Relaxed crystal structures

MgGaAsS (R3m), relaxed in r2SCAN+rVV10:
{"group": "R3m", "cell": {"a": 3.988, "c": 19.81}, "sites": [["Mg", "3a", 0, 0, 0], ["Ga", "3a", 0, 0, 0.4951], ["As", "3a", 0, 0, 0.8683], ["S", "3a", 0, 0, 0.3756]]}
